Relaxed structures from a DFT study of iPrOH adsorbed on amorphous Si3N4 with 4.3 NH2 and 4.3 NH per nm²

They can include metastable forms and reference structures, such as a clean host or a free molecule. Learned potentials proposed many of the starting structures, and made any amorphous part.

A slab (C3H36N46OSi31), relaxed in r2SCAN+rVV10 with the first 39 atoms held:
117
Lattice="10.7284 0 0 0.5929 10.8538 0 0 0 30" pbc="T T F"
H 2.188 4.547 5
H 5.754 2.33 5.18
H 10.494 4.261 5.169
H 3.997 7.335 5.398
H 6.981 8.052 5.417
H 3.483 2.948 5.589
H 6.258 10.457 5.727
H 5.228 4.859 5.786
Si 1.007 4.577 5.898
H 1.956 8.568 6.009
H 10.335 1.802 6.179
N 3.734 6.919 6.282
Si 5.192 1.868 6.478
N 3.711 2.662 6.536
N 8.811 6.255 6.483
H 2.967 10.382 6.474
N 5.474 0.144 6.553
H 8.732 0.884 6.606
H 11.187 8.916 6.608
N 0.959 6.191 6.706
Si 7.428 7.49 6.714
N 8.138 0.096 6.828
Si 4.791 5.75 6.882
Si 2.231 7.385 6.867
N 10.335 8.554 7.019
N 1.193 3.546 7.276
Si 10.277 6.88 7.401
N 3.258 10.443 7.433
Si 10.619 2.415 7.501
N 6.178 6.616 7.522
Si 6.697 0.455 7.707
N 6.376 2.136 7.84
Si 2.889 3.427 7.774
Si 9.291 9.658 7.783
Si 8.696 4.95 7.914
N 7.897 8.588 7.904
N 9.094 3.269 7.985
N 3.942 4.813 8.137
N 2.371 7.853 8.543
Si 2.26 0.795 8.617
N 0.537 1.138 8.565
Si 3.484 9.262 8.63
Si 7.496 3.029 8.84
N 9.805 5.959 8.787
N 7.274 4.741 8.892
N 3.078 2.264 9
N 4.977 8.629 9.003
Si 6.637 8.916 9.039
Si 6.422 6.2 9.214
N 7.1 10.529 9.342
N 9.642 10.514 9.319
Si 3.918 5.101 9.818
N 3.419 10.559 9.81
Si 10.52 0.267 9.902
Si 1.96 7.076 10.1
N 7.036 7.587 10.094
N 5.007 6.288 10.238
N 2.292 5.35 10.261
N 7.786 2.463 10.46
Si 10.037 5.747 10.45
Si 8.417 10.331 10.514
Si 3.658 2.451 10.623
N 4.631 3.804 10.619
Si 4.697 7.945 10.619
N 0.957 9.682 10.619
N 10.53 4.114 10.833
N 11.108 7.056 10.763
N 3.028 7.994 11.146
N 4.737 1.267 11.234
N 10.478 1.36 11.272
Si 9.423 2.774 11.281
Si 4.373 10.706 11.264
Si 1.463 4.255 11.366
Si 10.626 8.576 11.429
N 8.947 8.855 11.384
H 5.007 4.096 11.514
N 8.737 6.026 11.521
Si 7.903 7.497 11.547
Si 6.445 1.774 11.553
N 2.226 2.701 11.582
N 5.257 9.279 11.589
Si 2.139 9.368 11.845
N 7.38 0.386 11.894
Si 1.266 1.403 12.226
H 8.569 5.302 12.214
N 2.937 10.835 12.319
H 5.752 9.118 12.46
H 7.877 10.689 12.734
N 6.214 2.784 12.916
N 8.992 3.233 12.898
N 1.631 5.004 12.937
N 0.851 8.815 12.882
H 1.187 5.914 13.009
N 6.965 7.572 13.005
H 6.794 3.596 13.065
H 6.248 6.855 13.108
H 5.273 2.957 13.236
H 3.513 5.304 13.183
H 8.429 2.566 13.414
H 9.832 3.403 13.441
O 4.43 5.33 13.544
H 0.944 8.166 13.649
H 1.322 4.412 13.701
N 0.783 1.853 13.83
H 7.516 7.601 13.853
H 10.715 1.325 14.168
H 1.534 1.734 14.5
H 3.021 7.333 14.576
H 4.73 7.728 14.761
C 4.284 5.621 14.935
C 3.927 7.087 15.134
H 6.412 5.807 15.217
H 3.469 5.001 15.34
H 5.79 4.175 15.488
C 5.576 5.236 15.628
H 3.758 7.315 16.189
H 5.517 5.442 16.698

A slab (C3H36N46OSi31), relaxed in r2SCAN+rVV10 with the first 39 atoms held:
117
Lattice="10.7284 0 0 0.5929 10.8538 0 0 0 30" pbc="T T F"
H 2.188 4.547 5
H 5.754 2.33 5.18
H 10.494 4.261 5.169
H 3.997 7.335 5.398
H 6.981 8.052 5.417
H 3.483 2.948 5.589
H 6.258 10.457 5.727
H 5.228 4.859 5.786
Si 1.007 4.577 5.898
H 1.956 8.568 6.009
H 10.335 1.802 6.179
N 3.734 6.919 6.282
Si 5.192 1.868 6.478
N 3.711 2.662 6.536
N 8.811 6.255 6.483
H 2.967 10.382 6.474
N 5.474 0.144 6.553
H 8.732 0.884 6.606
H 11.187 8.916 6.608
N 0.959 6.191 6.706
Si 7.428 7.49 6.714
N 8.138 0.096 6.828
Si 4.791 5.75 6.882
Si 2.231 7.385 6.867
N 10.335 8.554 7.019
N 1.193 3.546 7.276
Si 10.277 6.88 7.401
N 3.258 10.443 7.433
Si 10.619 2.415 7.501
N 6.178 6.616 7.522
Si 6.697 0.455 7.707
N 6.376 2.136 7.84
Si 2.889 3.427 7.774
Si 9.291 9.658 7.783
Si 8.696 4.95 7.914
N 7.897 8.588 7.904
N 9.094 3.269 7.985
N 3.942 4.813 8.137
N 2.371 7.853 8.543
Si 2.26 0.792 8.618
N 0.537 1.139 8.564
Si 3.488 9.259 8.628
Si 7.496 3.032 8.842
N 9.803 5.962 8.787
N 7.273 4.744 8.886
N 3.078 2.258 8.993
N 4.977 8.618 8.997
Si 6.634 8.917 9.037
Si 6.424 6.201 9.217
N 7.096 10.53 9.346
N 9.639 10.512 9.314
Si 3.926 5.09 9.824
N 3.424 10.554 9.81
Si 10.514 0.272 9.894
Si 1.976 7.055 10.095
N 7.031 7.594 10.107
N 2.299 5.336 10.265
N 5.014 6.28 10.25
Si 10.04 5.732 10.446
N 7.79 2.482 10.465
Si 8.414 10.314 10.511
Si 3.658 2.444 10.616
N 4.641 3.786 10.597
Si 4.708 7.941 10.622
N 0.964 9.684 10.602
N 10.534 4.107 10.825
N 0.396 7.036 10.763
N 3.032 7.989 11.139
N 4.745 1.265 11.231
N 10.469 1.347 11.277
Si 9.433 2.777 11.276
Si 4.382 10.705 11.265
Si 1.472 4.255 11.393
Si 10.646 8.559 11.385
N 8.98 8.845 11.358
Si 6.454 1.756 11.539
H 5.09 4.008 11.48
N 8.724 6.01 11.503
Si 7.929 7.503 11.545
N 2.225 2.689 11.571
N 5.238 9.271 11.601
Si 2.155 9.373 11.814
N 7.303 0.316 11.882
Si 1.268 1.403 12.231
H 8.59 5.321 12.235
N 2.938 10.833 12.314
H 5.875 9.167 12.381
H 7.783 0.127 12.758
N 6.219 2.846 12.835
N 9.027 3.188 12.922
N 0.853 8.817 12.872
N 1.599 4.955 12.962
N 7.064 7.651 13.034
H 1.209 5.876 13.097
H 6.973 3.414 13.191
H 6.463 6.896 13.333
H 8.661 2.401 13.45
H 9.881 3.458 13.401
H 5.453 2.705 13.473
H 1.003 8.084 13.553
H 1.379 4.344 13.737
H 10.499 10.121 13.679
N 0.798 1.836 13.837
H 7.592 8.005 13.819
O 9.815 10.662 14.148
H 10.718 1.323 14.181
H 1.555 1.712 14.5
H 7.307 10.332 14.866
H 9.291 8.842 14.959
C 9.384 9.895 15.271
C 8.024 10.419 15.685
H 7.511 0.621 15.957
H 0.657 9.636 16.04
C 10.41 9.977 16.391
H 7.639 9.872 16.547
H 9.917 0.159 16.727
H 10.115 9.363 17.245

A slab (C3H36N46OSi31), relaxed in r2SCAN+rVV10 with the first 39 atoms held:
117
Lattice="10.7284 0 0 0.5929 10.8538 0 0 0 30" pbc="T T F"
H 2.188 4.547 5
H 5.754 2.33 5.18
H 10.494 4.261 5.169
H 3.997 7.335 5.398
H 6.981 8.052 5.417
H 3.483 2.948 5.589
H 6.258 10.457 5.727
H 5.228 4.859 5.786
Si 1.007 4.577 5.898
H 1.956 8.568 6.009
H 10.335 1.802 6.179
N 3.734 6.919 6.282
Si 5.192 1.868 6.478
N 3.711 2.662 6.536
N 8.811 6.255 6.483
H 2.967 10.382 6.474
N 5.474 0.144 6.553
H 8.732 0.884 6.606
H 11.187 8.916 6.608
N 0.959 6.191 6.706
Si 7.428 7.49 6.714
N 8.138 0.096 6.828
Si 4.791 5.75 6.882
Si 2.231 7.385 6.867
N 10.335 8.554 7.019
N 1.193 3.546 7.276
Si 10.277 6.88 7.401
N 3.258 10.443 7.433
Si 10.619 2.415 7.501
N 6.178 6.616 7.522
Si 6.697 0.455 7.707
N 6.376 2.136 7.84
Si 2.889 3.427 7.774
Si 9.291 9.658 7.783
Si 8.696 4.95 7.914
N 7.897 8.588 7.904
N 9.094 3.269 7.985
N 3.942 4.813 8.137
N 2.371 7.853 8.543
Si 2.26 0.796 8.618
N 0.537 1.138 8.565
Si 3.484 9.262 8.63
Si 7.496 3.03 8.84
N 9.805 5.959 8.787
N 7.274 4.742 8.892
N 3.079 2.264 9
N 4.977 8.631 9.002
Si 6.637 8.916 9.039
Si 6.421 6.201 9.213
N 7.1 10.529 9.343
N 9.642 10.512 9.32
Si 3.919 5.1 9.818
N 3.418 10.559 9.81
Si 10.52 0.267 9.903
Si 1.961 7.076 10.1
N 7.037 7.587 10.094
N 5.006 6.29 10.233
N 2.292 5.351 10.262
N 7.786 2.462 10.46
Si 10.037 5.747 10.45
Si 8.418 10.329 10.514
Si 3.659 2.452 10.623
N 4.633 3.805 10.621
Si 4.696 7.945 10.619
N 0.955 9.682 10.622
N 10.529 4.113 10.831
N 11.109 7.057 10.763
N 3.028 7.996 11.144
N 4.737 1.267 11.233
N 10.479 1.361 11.273
Si 9.423 2.773 11.28
Si 4.372 10.706 11.264
Si 1.462 4.255 11.364
Si 10.626 8.575 11.433
N 8.946 8.853 11.388
H 4.987 4.11 11.523
N 8.741 6.027 11.525
Si 7.901 7.495 11.549
Si 6.444 1.773 11.553
N 2.227 2.702 11.582
N 5.256 9.279 11.59
Si 2.138 9.368 11.845
N 7.379 0.386 11.894
Si 1.267 1.404 12.226
H 8.566 5.298 12.21
N 2.937 10.836 12.319
H 5.758 9.121 12.458
H 7.879 10.69 12.735
N 6.214 2.777 12.921
N 8.99 3.232 12.897
N 1.621 5.004 12.938
N 0.854 8.812 12.884
H 1.181 5.916 13
N 6.95 7.558 13
H 6.789 3.595 13.059
H 6.213 6.857 13.066
H 5.268 2.956 13.221
H 3.494 5.296 13.229
H 8.425 2.565 13.41
H 9.831 3.396 13.442
O 4.455 5.36 13.452
H 0.959 8.157 13.644
H 1.286 4.413 13.692
N 0.787 1.86 13.83
H 7.489 7.54 13.856
H 10.727 1.325 14.177
H 1.544 1.754 14.496
H 4.228 7.777 14.496
C 4.544 5.667 14.843
H 5.617 5.774 15.044
H 2.773 6.887 14.97
C 3.848 6.986 15.146
H 4.524 3.593 15.453
H 2.939 4.386 15.509
C 4.008 4.524 15.694
H 3.996 7.284 16.186
H 4.144 4.729 16.758

A slab (C3H36N46OSi31), relaxed in r2SCAN+rVV10 with the first 39 atoms held:
117
Lattice="10.7284 0 0 0.5929 10.8538 0 0 0 30" pbc="T T F"
H 2.188 4.547 5
H 5.754 2.33 5.18
H 10.494 4.261 5.169
H 3.997 7.335 5.398
H 6.981 8.052 5.417
H 3.483 2.948 5.589
H 6.258 10.457 5.727
H 5.228 4.859 5.786
Si 1.007 4.577 5.898
H 1.956 8.568 6.009
H 10.335 1.802 6.179
N 3.734 6.919 6.282
Si 5.192 1.868 6.478
N 3.711 2.662 6.536
N 8.811 6.255 6.483
H 2.967 10.382 6.474
N 5.474 0.144 6.553
H 8.732 0.884 6.606
H 11.187 8.916 6.608
N 0.959 6.191 6.706
Si 7.428 7.49 6.714
N 8.138 0.096 6.828
Si 4.791 5.75 6.882
Si 2.231 7.385 6.867
N 10.335 8.554 7.019
N 1.193 3.546 7.276
Si 10.277 6.88 7.401
N 3.258 10.443 7.433
Si 10.619 2.415 7.501
N 6.178 6.616 7.522
Si 6.697 0.455 7.707
N 6.376 2.136 7.84
Si 2.889 3.427 7.774
Si 9.291 9.658 7.783
Si 8.696 4.95 7.914
N 7.897 8.588 7.904
N 9.094 3.269 7.985
N 3.942 4.813 8.137
N 2.371 7.853 8.543
Si 2.264 0.795 8.617
N 0.543 1.142 8.564
Si 3.487 9.261 8.63
Si 7.495 3.028 8.84
N 9.8 5.963 8.787
N 7.275 4.742 8.893
N 3.083 2.26 8.993
N 4.98 8.623 9
Si 6.638 8.919 9.04
Si 6.425 6.201 9.219
N 7.102 10.532 9.341
N 9.646 10.53 9.31
Si 3.922 5.096 9.822
N 3.427 10.558 9.809
Si 10.527 0.269 9.897
Si 1.962 7.072 10.098
N 7.031 7.594 10.107
N 2.297 5.347 10.275
N 5.012 6.283 10.251
Si 10.028 5.744 10.449
N 7.783 2.455 10.458
Si 8.426 10.348 10.504
Si 3.657 2.446 10.617
N 4.636 3.792 10.598
Si 4.703 7.945 10.619
N 0.969 9.679 10.601
N 10.513 4.106 10.819
N 11.108 7.051 10.758
N 3.032 7.992 11.143
N 4.736 1.266 11.237
N 10.479 1.351 11.276
Si 9.418 2.764 11.279
Si 4.373 10.706 11.27
Si 1.447 4.247 11.356
Si 10.64 8.578 11.412
N 8.97 8.871 11.352
H 5.073 4.032 11.481
N 8.719 6.026 11.515
Si 7.931 7.524 11.544
Si 6.439 1.774 11.556
N 2.218 2.699 11.559
N 5.249 9.276 11.598
Si 2.143 9.372 11.836
N 7.376 0.386 11.894
Si 1.27 1.409 12.225
H 8.602 5.336 12.251
N 2.933 10.837 12.316
H 5.799 9.131 12.439
H 7.87 10.682 12.729
N 6.201 2.823 12.873
N 8.994 3.199 12.907
N 1.546 4.976 12.941
N 0.856 8.817 12.869
H 1.282 5.954 12.959
H 6.869 3.538 13.113
N 7.104 7.721 13.057
H 5.301 2.946 13.323
H 8.454 2.49 13.394
H 9.851 3.309 13.443
H 6.508 6.967 13.373
H 5.366 5.474 13.469
H 0.952 8.172 13.639
H 1.032 4.475 13.659
H 3.134 4.549 13.71
H 3.403 6.918 13.734
N 0.819 1.915 13.819
H 7.719 7.987 13.816
H 0.146 1.308 14.273
O 3.906 4.266 14.26
H 1.624 2.001 14.43
C 4.775 5.38 14.401
C 4.005 6.677 14.612
H 4.686 7.514 14.788
H 6.225 4.129 15.399
H 3.349 6.578 15.481
C 5.719 5.083 15.55
H 6.475 5.866 15.65
H 5.156 5.026 16.484
